Relaxed structures from a DFT study of Rh(CH2CHCH)(CO)2 adsorbed on Rh(111)

They can include metastable forms and reference structures, such as a clean host or a free molecule. Learned potentials proposed many of the starting structures, and made any amorphous part.

A slab (C5H4O2Rh65), relaxed in rev-vdW-DF2 with the first 32 atoms held:
76
Lattice="10.7803 0 0 -5.3901 9.336 0 0 0 25" pbc="T T F"
Rh 0 1.556 6
Rh 2.695 1.556 6
Rh 5.39 1.556 6
Rh 8.085 1.556 6
Rh -1.347 3.89 6
Rh 1.347 3.89 6
Rh 4.043 3.89 6
Rh 6.738 3.89 6
Rh -2.695 6.224 6
Rh 0 6.224 6
Rh 2.695 6.224 6
Rh 5.39 6.224 6
Rh -4.043 8.558 6
Rh -1.348 8.558 6
Rh 1.348 8.558 6
Rh 4.043 8.558 6
Rh 1.347 0.778 8.2
Rh 4.043 0.778 8.2
Rh 6.738 0.778 8.2
Rh 9.433 0.778 8.2
Rh 0 3.112 8.2
Rh 2.695 3.112 8.2
Rh 5.39 3.112 8.2
Rh 8.085 3.112 8.2
Rh -1.347 5.446 8.2
Rh 1.347 5.446 8.2
Rh 4.043 5.446 8.2
Rh 6.738 5.446 8.2
Rh -2.695 7.78 8.2
Rh 0 7.78 8.2
Rh 2.695 7.78 8.2
Rh 5.39 7.78 8.2
Rh 1.341 7.006 10.35
Rh 8.077 0.018 10.379
Rh 10.774 0.006 10.355
Rh 1.335 2.333 10.362
Rh 4.055 2.328 10.364
Rh 6.741 2.346 10.387
Rh 9.413 2.336 10.405
Rh -2.68 4.651 10.377
Rh -0.019 4.664 10.375
Rh 2.691 4.664 10.358
Rh 5.407 4.655 10.376
Rh -4.032 6.993 10.361
Rh -1.349 7.002 10.361
Rh 4.042 7.003 10.36
Rh -2.698 9.328 10.362
Rh 0.002 9.335 10.361
Rh 0.022 1.532 12.524
Rh 5.346 1.546 12.529
Rh 2.69 1.553 12.523
Rh 1.376 3.888 12.524
Rh 4.017 3.9 12.52
Rh -2.742 6.24 12.545
Rh 2.69 6.219 12.526
Rh 5.366 6.236 12.53
Rh 1.363 8.536 12.5
Rh 4.041 8.534 12.519
Rh -4.086 8.575 12.521
Rh 0.039 6.222 12.601
Rh -1.363 8.59 12.627
Rh 8.066 1.495 12.711
Rh -1.292 3.852 12.681
Rh 6.697 3.902 12.677
C -1.359 7.042 13.882
C -0.962 3.966 14.592
C 7.063 1.926 14.689
C 6.793 3.357 14.655
C 8.307 1.241 14.822
Rh -2.716 4.89 14.769
H 6.163 1.306 14.866
H 8.26 0.189 15.116
O -1.503 6.792 15.083
H 9.192 1.765 15.177
H 5.851 3.636 15.169
O -0.223 3.759 15.496

A slab (C5H4O2Rh65), relaxed in rev-vdW-DF2 with the first 32 atoms held:
76
Lattice="10.7803 0 0 -5.3901 9.336 0 0 0 25" pbc="T T F"
Rh 0 1.556 6
Rh 2.695 1.556 6
Rh 5.39 1.556 6
Rh 8.085 1.556 6
Rh -1.347 3.89 6
Rh 1.347 3.89 6
Rh 4.043 3.89 6
Rh 6.738 3.89 6
Rh -2.695 6.224 6
Rh 0 6.224 6
Rh 2.695 6.224 6
Rh 5.39 6.224 6
Rh -4.043 8.558 6
Rh -1.348 8.558 6
Rh 1.348 8.558 6
Rh 4.043 8.558 6
Rh 1.347 0.778 8.2
Rh 4.043 0.778 8.2
Rh 6.738 0.778 8.2
Rh 9.433 0.778 8.2
Rh 0 3.112 8.2
Rh 2.695 3.112 8.2
Rh 5.39 3.112 8.2
Rh 8.085 3.112 8.2
Rh -1.347 5.446 8.2
Rh 1.347 5.446 8.2
Rh 4.043 5.446 8.2
Rh 6.738 5.446 8.2
Rh -2.695 7.78 8.2
Rh 0 7.78 8.2
Rh 2.695 7.78 8.2
Rh 5.39 7.78 8.2
Rh 2.692 0.016 10.365
Rh 5.383 0.023 10.378
Rh 8.083 0.006 10.358
Rh 10.77 0.008 10.361
Rh 1.344 2.342 10.358
Rh 4.048 2.337 10.388
Rh 6.727 2.345 10.369
Rh 9.427 2.34 10.358
Rh -0.003 4.668 10.355
Rh 2.702 4.659 10.376
Rh 5.379 4.651 10.398
Rh 8.064 4.658 10.375
Rh -1.355 7.012 10.36
Rh 1.34 7.011 10.365
Rh 4.038 7.002 10.359
Rh 6.725 7.001 10.365
Rh 2.658 1.544 12.524
Rh 1.326 3.925 12.506
Rh -2.695 6.236 12.529
Rh -0.022 6.238 12.527
Rh 2.661 6.254 12.519
Rh 5.388 6.251 12.524
Rh 4.035 8.531 12.522
Rh -4.05 8.561 12.532
Rh -1.361 8.559 12.524
Rh 1.337 8.562 12.534
Rh 0.023 1.538 12.615
Rh 8.07 1.53 12.565
Rh -1.352 3.936 12.591
Rh 6.727 3.935 12.573
Rh 5.384 1.547 12.682
Rh 3.984 3.926 12.685
C -1.328 2.311 13.884
C 5.03 2.072 14.666
C 3.905 2.996 14.699
Rh 6.95 2.513 14.782
C 3.965 4.417 14.772
H 2.927 2.536 14.919
H 4.907 4.906 15.029
O 9.283 2.39 15.096
H 3.065 4.952 15.086
H 4.841 1.125 15.21
C 6.816 3.745 16.165
O 6.769 4.577 16.963

A slab (C5H4O2Rh65), relaxed in rev-vdW-DF2 with the first 32 atoms held:
76
Lattice="10.7803 0 0 -5.3901 9.336 0 0 0 25" pbc="T T F"
Rh 0 1.556 6
Rh 2.695 1.556 6
Rh 5.39 1.556 6
Rh 8.085 1.556 6
Rh -1.347 3.89 6
Rh 1.347 3.89 6
Rh 4.043 3.89 6
Rh 6.738 3.89 6
Rh -2.695 6.224 6
Rh 0 6.224 6
Rh 2.695 6.224 6
Rh 5.39 6.224 6
Rh -4.043 8.558 6
Rh -1.348 8.558 6
Rh 1.348 8.558 6
Rh 4.043 8.558 6
Rh 1.347 0.778 8.2
Rh 4.043 0.778 8.2
Rh 6.738 0.778 8.2
Rh 9.433 0.778 8.2
Rh 0 3.112 8.2
Rh 2.695 3.112 8.2
Rh 5.39 3.112 8.2
Rh 8.085 3.112 8.2
Rh -1.347 5.446 8.2
Rh 1.347 5.446 8.2
Rh 4.043 5.446 8.2
Rh 6.738 5.446 8.2
Rh -2.695 7.78 8.2
Rh 0 7.78 8.2
Rh 2.695 7.78 8.2
Rh 5.39 7.78 8.2
Rh 4.046 2.331 10.348
Rh -4.037 6.995 10.347
Rh 0.015 0 10.375
Rh 1.346 2.331 10.367
Rh 6.736 2.338 10.363
Rh -1.351 2.355 10.362
Rh -2.69 4.698 10.392
Rh -0.002 4.677 10.368
Rh 2.691 4.667 10.352
Rh 5.393 4.67 10.36
Rh -1.359 7.003 10.409
Rh 1.316 6.994 10.39
Rh 4.041 7.005 10.362
Rh -2.691 9.332 10.366
Rh -0.023 9.32 10.391
Rh 2.688 9.332 10.361
Rh 5.4 1.586 12.519
Rh 8.093 1.553 12.523
Rh -1.335 3.852 12.526
Rh 1.377 3.904 12.509
Rh 4.044 3.886 12.518
Rh 6.723 3.878 12.529
Rh 2.725 6.218 12.521
Rh 5.38 6.218 12.525
Rh 4.012 8.545 12.527
Rh -4.077 8.56 12.546
Rh 1.383 8.57 12.524
Rh -0.029 1.567 12.649
Rh 2.69 1.592 12.606
Rh -2.714 6.198 12.66
Rh 0.053 6.192 12.697
Rh -1.276 8.609 12.694
C 1.293 0.8 13.931
C -2.242 5.995 14.646
C -1.239 8.918 14.609
C -0.871 5.508 14.686
C 0.344 6.238 14.821
Rh -2.923 7.862 14.758
H -0.787 4.418 14.857
O 1.436 0.541 15.125
H -2.961 5.317 15.149
H 1.23 5.669 15.113
H 0.333 7.265 15.182
O 4.69 0.103 15.528

A slab (C5H4O2Rh65), relaxed in rev-vdW-DF2 with the first 32 atoms held:
76
Lattice="10.7803 0 0 -5.3901 9.336 0 0 0 25" pbc="T T F"
Rh 0 1.556 6
Rh 2.695 1.556 6
Rh 5.39 1.556 6
Rh 8.085 1.556 6
Rh -1.347 3.89 6
Rh 1.347 3.89 6
Rh 4.043 3.89 6
Rh 6.738 3.89 6
Rh -2.695 6.224 6
Rh 0 6.224 6
Rh 2.695 6.224 6
Rh 5.39 6.224 6
Rh -4.043 8.558 6
Rh -1.348 8.558 6
Rh 1.348 8.558 6
Rh 4.043 8.558 6
Rh 1.347 0.778 8.2
Rh 4.043 0.778 8.2
Rh 6.738 0.778 8.2
Rh 9.433 0.778 8.2
Rh 0 3.112 8.2
Rh 2.695 3.112 8.2
Rh 5.39 3.112 8.2
Rh 8.085 3.112 8.2
Rh -1.347 5.446 8.2
Rh 1.347 5.446 8.2
Rh 4.043 5.446 8.2
Rh 6.738 5.446 8.2
Rh -2.695 7.78 8.2
Rh 0 7.78 8.2
Rh 2.695 7.78 8.2
Rh 5.39 7.78 8.2
Rh 1.339 2.338 10.341
Rh 5.378 0.003 10.368
Rh 10.771 0.009 10.391
Rh -1.335 2.311 10.39
Rh 4.043 2.337 10.353
Rh 6.743 2.323 10.36
Rh -0.006 4.67 10.361
Rh 2.691 4.663 10.368
Rh 5.384 4.674 10.362
Rh 8.078 4.67 10.363
Rh -4.054 7.025 10.381
Rh -1.356 7.014 10.367
Rh 1.341 7.006 10.365
Rh 4.04 7.015 10.381
Rh -2.698 9.33 10.355
Rh 2.697 9.326 10.387
Rh 2.682 1.587 12.465
Rh 8.037 1.563 12.53
Rh -1.369 3.899 12.53
Rh 1.288 3.916 12.524
Rh 6.748 3.897 12.52
Rh -2.706 6.177 12.518
Rh -0.015 6.223 12.534
Rh 2.667 6.204 12.523
Rh 5.366 6.186 12.526
Rh 1.295 8.547 12.533
Rh 5.401 1.539 12.613
Rh 4.029 3.909 12.636
Rh -4.038 8.522 12.627
Rh -0.04 1.574 12.69
Rh -1.372 8.525 12.67
Rh 4.01 8.514 12.706
C 4.01 2.295 13.891
C -2.75 8.462 14.26
C -0.295 1.002 14.643
Rh 1.702 0.978 14.671
C 4.372 7.875 14.752
C 4.11 9.274 14.765
H 5.395 7.521 14.913
H 8.509 0.254 15.119
O 3.733 2.075 15.069
H 3.591 7.207 15.123
H -0.545 1.909 15.236
O -2.621 7.88 15.307

A slab (C5H4O2Rh65), relaxed in rev-vdW-DF2 with the first 32 atoms held:
76
Lattice="10.7803 0 0 -5.3901 9.336 0 0 0 25" pbc="T T F"
Rh 0 1.556 6
Rh 2.695 1.556 6
Rh 5.39 1.556 6
Rh 8.085 1.556 6
Rh -1.347 3.89 6
Rh 1.347 3.89 6
Rh 4.043 3.89 6
Rh 6.738 3.89 6
Rh -2.695 6.224 6
Rh 0 6.224 6
Rh 2.695 6.224 6
Rh 5.39 6.224 6
Rh -4.043 8.558 6
Rh -1.348 8.558 6
Rh 1.348 8.558 6
Rh 4.043 8.558 6
Rh 1.347 0.778 8.2
Rh 4.043 0.778 8.2
Rh 6.738 0.778 8.2
Rh 9.433 0.778 8.2
Rh 0 3.112 8.2
Rh 2.695 3.112 8.2
Rh 5.39 3.112 8.2
Rh 8.085 3.112 8.2
Rh -1.347 5.446 8.2
Rh 1.347 5.446 8.2
Rh 4.043 5.446 8.2
Rh 6.738 5.446 8.2
Rh -2.695 7.78 8.2
Rh 0 7.78 8.2
Rh 2.695 7.78 8.2
Rh 5.39 7.78 8.2
Rh 0.005 0.003 10.363
Rh 2.696 0.005 10.356
Rh 5.389 0.002 10.364
Rh 8.083 0.009 10.353
Rh 4.041 2.328 10.366
Rh 6.738 2.331 10.364
Rh -1.352 2.354 10.376
Rh 1.347 2.352 10.377
Rh -2.703 4.687 10.384
Rh -0.01 4.674 10.366
Rh 2.684 4.667 10.371
Rh 5.39 4.666 10.364
Rh -4.033 6.994 10.372
Rh -1.333 6.989 10.373
Rh 1.333 7.005 10.37
Rh 4.039 7.004 10.357
Rh -0.007 1.536 12.518
Rh 2.65 1.579 12.524
Rh 8.105 1.559 12.52
Rh 4.048 3.885 12.53
Rh 6.692 3.87 12.527
Rh 2.728 6.245 12.515
Rh 5.374 6.225 12.525
Rh -4.056 8.555 12.533
Rh -1.388 8.572 12.531
Rh 4.043 8.56 12.53
Rh 5.38 1.576 12.642
Rh -1.393 3.862 12.598
Rh 1.346 3.89 12.592
Rh 0.044 6.202 12.646
Rh 1.395 8.542 12.599
Rh -2.712 6.208 12.663
C 0.008 9.318 13.879
C 0.335 4.976 14.398
H 1.12 4.15 14.534
C -2.161 5.354 14.54
C -1.036 4.434 14.603
Rh -1.49 7.265 14.758
H 7.707 5.016 15.05
H 0.701 5.771 15.078
O -0.131 9.063 15.08
H -1.144 3.522 15.211
C -2.857 7.755 15.902
O -3.801 8.065 16.491
